Relaxed surfaces of Sc2Se3 (Fddd)

Miller indices refer to the conventional cell with roughly a = 10.9 Å, b = 7.7 Å, c = 23.1 Å. A slab's termination, or an adsorbate's site, needn't be the most stable one. Unless it was free, the lattice is the bulk crystal's, which may come from another functional.

A (013) slab (32 Sc and 48 Se atoms), relaxed in r2SCAN:
80
Lattice="10.8774 0 0 0 16.3528 0 0 0 23.1907" pbc="T T F"
Se 9.633 4.094 7.124
Se 6.683 12.27 7.124
Se 1.316 1.459 7.203
Se 4.123 9.636 7.203
Se 6.758 1.269 7.467
Se 3.968 3.968 7.51
Se 1.294 6.815 7.51
Se 6.856 6.993 7.507
Se 9.558 9.445 7.467
Se 1.471 12.144 7.51
Se 4.144 14.991 7.51
Se 9.46 15.169 7.507
Sc 3.933 1.383 7.666
Sc 9.567 1.467 7.685
Sc 1.329 4.036 7.665
Sc 9.46 6.72 7.692
Sc 1.506 9.56 7.666
Sc 6.749 9.643 7.685
Sc 4.109 12.212 7.665
Sc 6.856 14.896 7.692
Sc 6.755 6.802 10.146
Sc 9.561 14.979 10.146
Se 4.087 1.356 10.249
Sc 6.787 1.392 10.175
Sc 4.082 4.125 10.173
Sc 1.379 6.83 10.219
Se 1.352 9.532 10.249
Sc 9.53 9.568 10.175
Sc 1.357 12.302 10.173
Sc 4.06 15.006 10.219
Se 9.483 1.354 10.275
Se 1.362 4.148 10.281
Se 6.759 4.092 10.3
Se 4.06 6.81 10.263
Se 9.517 6.848 10.276
Se 6.833 9.531 10.275
Se 4.076 12.324 10.281
Se 9.557 12.268 10.3
Se 1.379 14.986 10.263
Se 6.799 15.024 10.276
Se 1.352 1.381 12.942
Se 6.833 1.383 12.916
Se 4.06 4.104 12.928
Se 9.517 4.065 12.915
Se 1.362 6.766 12.91
Se 6.759 6.822 12.89
Se 4.087 9.557 12.942
Se 9.483 9.559 12.916
Se 6.799 12.242 12.915
Se 1.379 12.28 12.928
Se 4.076 14.942 12.91
Se 9.557 14.998 12.89
Sc 9.53 1.345 13.015
Sc 1.379 4.083 12.972
Sc 6.755 4.111 13.045
Sc 4.082 6.788 13.018
Sc 6.787 9.522 13.015
Sc 4.06 12.26 12.972
Sc 9.561 12.287 13.045
Sc 1.357 14.964 13.018
Sc 6.749 1.27 15.506
Sc 1.506 1.353 15.524
Sc 9.46 4.194 15.498
Sc 1.329 6.878 15.526
Sc 9.567 9.446 15.506
Sc 3.933 9.53 15.524
Sc 6.856 12.37 15.498
Sc 4.109 15.054 15.526
Se 9.558 1.468 15.724
Se 6.856 3.92 15.684
Se 1.294 4.099 15.68
Se 3.968 6.945 15.681
Se 6.758 9.644 15.724
Se 9.46 12.097 15.684
Se 4.144 12.275 15.68
Se 1.471 15.122 15.681
Se 4.123 1.278 15.987
Se 1.316 9.454 15.987
Se 9.633 6.82 16.067
Se 6.683 14.996 16.067

A (100) slab (16 Sc and 24 Se atoms), relaxed in r2SCAN:
40
Lattice="7.7248 0 0 -3.8624 11.539 0 0 0 23.1165" pbc="T T F"
Se 4.954 6.831 7.124
Se -3.022 10.478 7.124
Se 0.847 2.902 7.438
Se 4.947 2.868 7.438
Se 0.881 6.831 7.475
Se 1.05 10.477 7.475
Sc 6.815 0.962 7.616
Sc -1.022 4.808 7.616
Sc 3.01 8.572 7.677
Sc -1.079 8.736 7.677
Sc 0.988 2.869 10.065
Sc 4.806 2.9 10.065
Se 2.932 0.986 10.22
Se 6.733 0.981 10.207
Se -0.94 4.788 10.207
Se 2.862 4.784 10.22
Sc 0.966 6.733 10.198
Sc 0.966 10.575 10.198
Se 2.867 8.647 10.268
Se -0.936 8.661 10.268
Se 0.995 2.892 12.849
Se 4.799 2.878 12.849
Sc 2.897 0.964 12.919
Sc 2.897 4.806 12.919
Se 1.001 6.755 12.897
Se 4.802 6.751 12.91
Se -2.871 10.558 12.91
Se 0.931 10.553 12.897
Sc -0.943 8.639 13.051
Sc 2.875 8.67 13.051
Sc 4.941 2.803 15.44
Sc 0.853 2.967 15.44
Sc 4.884 6.731 15.501
Sc -2.953 10.577 15.501
Se 2.813 1.062 15.642
Se 2.981 4.708 15.642
Se 3.016 8.637 15.678
Se -1.085 8.671 15.678
Se 6.885 1.061 15.992
Se -1.091 4.708 15.992

A (012) slab (32 Sc and 48 Se atoms), relaxed in r2SCAN:
80
Lattice="10.8774 0 0 5.4387 13.886 0 0 0 27.3155" pbc="T T F"
Se 4.347 0.275 6.946
Se 9.283 0.582 7.45
Sc 6.695 0.263 7.793
Se 12.277 11.641 7.977
Se 6.76 11.845 8.019
Sc 9.563 11.932 8.139
Sc 14.88 11.97 8.23
Se 9.431 9.308 8.604
Se 6.645 6.593 8.687
Se 4.148 9.302 8.671
Sc 6.843 9.259 8.833
Se 12.34 6.587 9.169
Sc 4.085 6.668 9.329
Se 4.114 4.049 9.362
Se 9.524 4.043 9.585
Sc 12.384 4.082 9.774
Sc 6.712 4.246 9.798
Sc 9.486 1.404 10.005
Se 1.324 1.37 10.119
Se 6.773 1.547 10.107
Sc 6.811 12.565 10.645
Se 9.494 12.494 10.709
Se 14.993 12.555 10.742
Sc 9.548 9.82 11.185
Sc 4.079 9.907 11.327
Se 6.8 9.923 11.341
Se 12.261 9.857 11.307
Sc 12.242 7.215 11.772
Se 9.553 7.201 11.881
Se 4.088 7.274 11.876
Sc 9.526 4.511 12.247
Se 12.226 4.513 12.324
Se 6.83 4.517 12.366
Se 9.505 1.876 12.711
Sc 1.357 1.845 12.777
Sc 6.788 1.812 12.816
Se 4.072 1.844 12.864
Se 6.833 13.121 13.32
Sc 9.531 13.085 13.374
Se 12.205 13.087 13.441
Se 9.55 10.387 13.875
Sc 12.224 10.39 13.942
Se 14.921 10.354 13.996
Sc 4.082 7.743 14.538
Se 12.244 7.745 14.452
Sc 9.528 7.777 14.5
Se 6.811 7.712 14.605
Se 9.487 5.072 14.95
Se 4.09 5.076 14.991
Sc 6.79 5.078 15.069
Se 1.351 2.315 15.439
Se 6.763 2.388 15.434
Sc 4.074 2.374 15.544
Sc 6.798 13.568 15.988
Se 9.494 13.617 16.008
Se 14.955 13.552 15.975
Sc 12.207 13.654 16.13
Se 6.762 10.92 16.574
Se 12.261 10.981 16.606
Sc 14.944 10.909 16.67
Se 9.543 8.042 17.208
Se 4.115 8.219 17.197
Sc 6.83 8.184 17.31
Sc 9.604 5.343 17.517
Sc 3.932 5.507 17.541
Se 6.793 5.545 17.73
Sc 1.354 2.92 17.987
Se 12.202 5.54 17.953
Se 3.976 3.001 18.147
Sc 9.473 0.329 18.483
Se 1.29 0.287 18.644
Se 9.671 2.996 18.629
Se 6.885 0.281 18.711
Sc 6.875 11.505 19.085
Sc 12.192 11.543 19.177
Se 14.994 11.63 19.297
Se 9.478 11.834 19.338
Sc 9.622 9.325 19.523
Se 7.034 9.007 19.865
Se 11.969 9.314 20.369

A (135) slab (40 Sc and 60 Se atoms), relaxed in r2SCAN:
100
Lattice="14.9131 0 0 -6.9621 14.7619 0 0 0 25.8229" pbc="T T F"
Se 11.311 7.064 7.07
Se 8.091 5.052 7.697
Se 4.68 3.327 7.937
Se 1.138 1.727 8.11
Sc 4.683 12.579 8.078
Se 12.642 0.089 8.239
Sc 9.111 7.37 8.367
Sc -2.8 9 8.379
Se 2.309 13.132 8.373
Se -1.498 11.282 8.546
Sc 5.701 5.691 8.62
Se 3.114 6.57 8.724
Se 9.838 10.048 8.706
Sc 2.311 4.041 8.755
Sc -1.099 2.635 9.013
Se -0.187 5.035 8.982
Se 6.618 8.152 9.029
Sc 10.094 0.813 9.231
Se 11.195 3.205 9.493
Sc -3.773 12.156 9.498
Se 7.741 1.697 9.584
Sc 0.946 7.155 9.949
Se -2.771 14.676 9.851
Sc 8.667 4.126 10.105
Se 8.681 13.157 10.158
Sc 5.298 2.403 10.315
Se 5.223 11.552 10.266
Se 1.745 9.796 10.364
Sc 1.778 0.831 10.543
Se -1.562 8.092 10.544
Se 9.637 6.579 10.841
Sc 6.253 14.039 10.873
Se 6.246 4.886 11.036
Sc -0.751 10.624 11.032
Sc 2.622 12.303 10.969
Se 2.817 3.233 11.195
Se -0.758 1.699 11.393
Sc 7.177 7.438 11.478
Se 10.719 0.006 11.6
Se 0.231 13.055 11.718
Se -3.241 11.502 11.95
Sc 11.632 2.568 12.138
Se 8.161 9.901 12.203
Se 4.728 8.26 12.379
Sc -2.23 13.985 12.441
Se 1.24 6.604 12.476
Se -2.27 4.965 12.686
Sc -5.697 12.332 12.691
Se 9.235 3.38 12.825
Sc 2.211 9.1 12.914
Sc 5.723 10.672 12.909
Se 5.661 1.63 12.998
Se 2.253 0.045 13.137
Sc -1.282 7.439 13.132
Se 6.694 13.168 13.347
Sc 10.164 5.787 13.381
Se 3.206 11.512 13.444
Se -0.228 9.87 13.62
Sc 3.264 2.442 13.685
Se -3.738 8.27 13.873
Se 7.703 6.717 14.105
Se 4.177 5.004 14.223
Sc 0.757 12.333 14.345
Se 0.741 3.311 14.43
Se 12.079 1.777 14.628
Se 8.65 0.124 14.787
Sc 8.685 9.148 14.79
Sc 1.681 5.732 14.949
Sc 5.312 7.469 14.854
Se -1.704 13.193 14.982
Sc -1.795 4.179 15.28
Se -5.418 11.68 15.279
Sc 9.598 2.607 15.508
Se 6.189 9.976 15.459
Se 2.711 8.22 15.557
Sc 6.229 0.884 15.718
Se -0.747 6.615 15.665
Sc 6.988 12.617 15.874
Se 10.705 5.095 15.972
Se 7.155 3.313 16.239
Se 3.701 1.805 16.33
Sc -3.207 7.616 16.325
Sc 4.802 4.197 16.592
Sc 1.082 2.375 16.81
Se 1.316 11.62 16.794
Se -6.792 14.737 16.841
Sc 12.585 0.969 17.068
Se -1.905 9.724 17.117
Se 4.819 13.201 17.099
Sc 2.233 14.081 17.202
Se 9.432 8.49 17.277
Sc -4.179 10.772 17.444
Se 5.625 6.64 17.45
Sc -1.177 12.402 17.456
Se 2.254 4.921 17.584
Se -1.155 3.283 17.713
Sc 3.251 7.193 17.745
Se 10.216 1.683 17.886
Se -0.157 14.72 18.126
Se -3.377 12.708 18.753

A (137) slab (48 Sc and 72 Se atoms), relaxed in r2SCAN with the first 43 atoms held:
120
Lattice="14.9131 0 0 -3.9497 16.2952 0 0 0 26.7192" pbc="T T F"
Se 5.273 10.611 11.244
Sc -0.205 2.456 11.29
Se 6.71 14.093 11.44
Se 12.239 1.439 11.604
Se 13.676 4.92 11.799
Sc 4.241 13.075 11.754
Se 0.215 8.481 11.949
Sc 11.212 3.874 12.108
Se 1.774 12.04 12.165
Sc 12.681 7.41 12.253
Se 3.252 15.55 12.298
Se 8.696 2.845 12.386
Sc -0.72 10.958 12.431
Sc 0.789 14.504 12.607
Se 10.235 6.321 12.653
Se 11.73 9.911 12.74
Sc 6.251 1.756 12.786
Sc 7.72 5.292 12.93
Se -1.705 13.422 12.874
Se 3.804 0.685 13.089
Se 5.256 4.246 13.239
Sc 10.741 12.386 13.284
Se 6.692 7.727 13.435
Se 8.272 11.369 13.598
Sc 4.224 6.71 13.749
Se 9.709 14.85 13.794
Se 0.198 2.116 13.944
Sc 7.245 13.804 14.103
Sc 12.663 1.045 14.247
Se 1.757 5.674 14.16
Se 3.235 9.185 14.293
Sc -0.737 4.592 14.426
Se 4.729 12.775 14.381
Sc 0.772 8.138 14.602
Se 6.269 16.251 14.648
Se 11.712 3.546 14.735
Sc 2.284 11.686 14.781
Se 13.19 7.056 14.869
Sc 3.753 15.222 14.925
Se -0.163 10.615 15.084
Se 1.289 14.176 15.234
Sc 10.724 6.021 15.279
Se 6.675 1.362 15.43
Se 10.52 10.084 7.424
Se -2.898 14.192 7.74
Se 2.494 1.506 7.754
Se 4.108 4.974 8.016
Sc 8.175 9.759 7.984
Se 5.742 8.526 8.094
Se 8.507 15.76 8.084
Sc 0.204 0.184 8.298
Se 7.1 12.09 8.253
Se 0.785 6.454 8.414
Sc 1.723 3.904 8.486
Se 2.257 9.81 8.545
Sc 3.19 7.363 8.607
Se 14.134 2.788 8.685
Sc 4.613 10.969 8.777
Se 9.189 0.791 8.929
Sc 6.277 14.679 8.932
Sc 11.675 1.74 9.059
Se 3.899 13.451 9.137
Sc -0.115 8.744 9.372
Se 10.627 4.139 9.498
Se 12.396 7.736 9.669
Sc 8.32 3.06 9.842
Se -1.165 11.216 9.766
Sc 11.281 10.127 9.91
Se 0.265 14.867 10.049
Sc -2.162 13.794 10.094
Sc 3.236 0.968 10.213
Se 5.768 2.118 10.168
Se 7.227 5.619 10.305
Sc 4.742 4.555 10.529
Se 8.668 9.212 10.478
Sc 6.266 8.12 10.682
Se 10.245 12.611 10.691
Se -3.16 16.293 10.847
Sc 7.79 11.712 10.882
Se 2.27 3.475 10.992
Se 3.813 7.079 11.177
Sc 4.22 0.281 15.592
Se 8.185 4.998 15.615
Se 9.634 8.519 15.76
Sc 7.161 7.416 16.016
Se 11.135 12.031 15.952
Se -2.221 15.641 16.067
Sc 8.695 11.088 16.163
Se 3.283 2.86 16.322
Se 4.673 6.47 16.521
Sc 10.209 14.566 16.471
Sc 2.17 5.331 16.626
Sc 0.766 1.854 16.705
Sc 3.58 8.914 16.787
Se 7.741 13.501 16.797
Se 13.167 0.708 16.938
Se 6.223 9.888 16.851
Se -0.106 4.28 17.1
Sc 6.686 16.049 17.156
Se 1.262 7.805 17.334
Se 2.663 11.218 17.486
Sc 0.171 10.367 17.613
Se 4.373 14.98 17.604
Sc 7.292 1.041 17.925
Se 11.009 5.666 17.969
Se 9.704 2.053 18.138
Sc 8.669 4.418 18.077
Sc 10.43 8.163 18.197
Se 0.9 16.147 18.331
Sc 11.844 11.807 18.434
Se -2.161 9.318 18.547
Sc -1.676 15.193 18.545
Se -0.657 12.677 18.594
Sc 3.977 2.196 18.701
Se 7.842 7.02 18.868
Se 6.347 3.32 19.024
Se 9.332 10.608 18.979
Sc 7.214 9.377 19.077
Se 10.898 14.153 19.074
Se 1.612 1.376 19.318

A (137) slab (48 Sc and 72 Se atoms), relaxed in r2SCAN:
120
Lattice="14.9131 0 0 -3.9497 16.2952 0 0 0 26.7058" pbc="T T F"
Se 11.943 7.809 7.512
Se -1.497 11.428 7.576
Sc 7.716 3.364 7.783
Se 0.063 14.917 7.806
Se 5.59 2.128 7.924
Se 8.475 9.373 7.926
Se 7.068 5.707 8.046
Sc 11.135 10.119 8.121
Se 0.644 0.059 8.291
Sc -2.298 13.794 8.329
Se 2.176 3.423 8.382
Sc 3.041 0.933 8.48
Se 10.142 12.685 8.55
Sc 4.496 4.577 8.707
Sc 6.262 8.357 8.828
Se 5.215 10.706 8.825
Se 3.903 7.073 8.917
Sc 7.714 11.637 8.987
Sc -0.155 2.355 9.291
Se 6.653 14.04 9.317
Se 12.258 1.473 9.454
Se 13.695 4.848 9.561
Se 0.23 8.5 9.756
Sc 4.351 12.973 9.762
Sc 12.729 7.459 9.867
Se 1.792 12.067 9.911
Se 8.701 2.835 10.01
Sc -0.729 10.903 10.06
Se 3.251 15.552 10.084
Sc 11.371 3.798 10.172
Sc 0.756 14.484 10.345
Se 10.225 6.21 10.447
Sc 6.216 1.678 10.671
Se 11.729 9.898 10.656
Sc 7.765 5.32 10.814
Se -1.711 13.399 10.817
Se 3.79 0.705 10.98
Se 5.29 4.223 11.144
Sc 10.744 12.355 11.194
Se 6.752 7.725 11.307
Se 8.266 11.332 11.528
Sc 4.178 6.796 11.564
Se 9.724 14.828 11.681
Se 0.229 2.099 11.832
Sc 7.261 13.818 11.918
Se 1.774 5.675 11.982
Sc 12.674 0.962 12.06
Se 3.251 9.211 12.115
Sc -0.681 4.642 12.232
Sc 0.728 8.182 12.311
Se 4.724 12.756 12.309
Sc 2.224 11.672 12.547
Se 6.258 16.25 12.516
Se 13.188 7.042 12.646
Se 11.766 3.542 12.671
Sc 3.745 15.209 12.719
Se -0.176 10.64 12.863
Se 1.284 14.191 13.026
Sc 10.776 6.089 13.061
Se 6.679 1.372 13.262
Se 8.251 4.993 13.444
Sc 4.155 0.277 13.645
Se 9.697 8.469 13.68
Se 11.156 12.021 13.843
Se 3.164 2.823 14.035
Sc 7.236 7.452 13.986
Se -2.208 15.618 14.06
Se 4.723 6.411 14.19
Sc 8.756 10.989 14.158
Se 6.256 9.905 14.397
Sc 10.253 14.479 14.395
Sc 0.698 1.723 14.474
Sc 2.256 5.403 14.646
Se 7.73 13.45 14.591
Se 13.156 0.691 14.724
Sc 3.719 8.842 14.788
Se -0.212 4.266 14.873
Se 1.257 7.833 15.025
Sc 6.803 15.865 15.142
Se 2.714 11.328 15.177
Se 4.229 14.936 15.399
Sc 0.236 10.306 15.512
Se 9.64 2.142 15.561
Se 11.14 5.66 15.726
Sc 7.166 1.045 15.891
Se -2.222 9.262 15.889
Sc 8.714 4.687 16.035
Se -0.748 12.763 16.05
Se 4.705 0.155 16.259
Sc 10.225 8.177 16.361
Sc 3.559 2.568 16.533
Se 7.73 7.109 16.622
Sc 11.71 11.758 16.646
Se 6.229 3.53 16.696
Se 9.189 10.593 16.795
Sc -1.748 15.202 16.839
Sc 6.63 9.688 16.943
Se 10.75 14.161 16.95
Se 1.235 1.517 17.144
Se 2.672 4.892 17.252
Sc 0.172 4.01 17.415
Se 4.328 8.621 17.388
Sc 3.267 11.024 17.718
Se 7.078 15.588 17.789
Se 5.765 11.954 17.881
Sc 4.719 14.303 17.878
Sc 10.434 1.789 17.999
Sc 11.889 5.432 18.226
Se 0.839 9.975 18.156
Se 12.754 2.943 18.324
Se -0.627 6.306 18.415
Sc -1.634 8.866 18.377
Sc -0.154 12.541 18.584
Se 7.863 0.658 18.66
Se 9.34 4.237 18.781
Se 2.505 13.287 18.779
Sc 7.215 3.002 18.922
Se 10.918 7.744 18.899
Se -2.436 11.232 19.13
Se -0.962 14.851 19.194
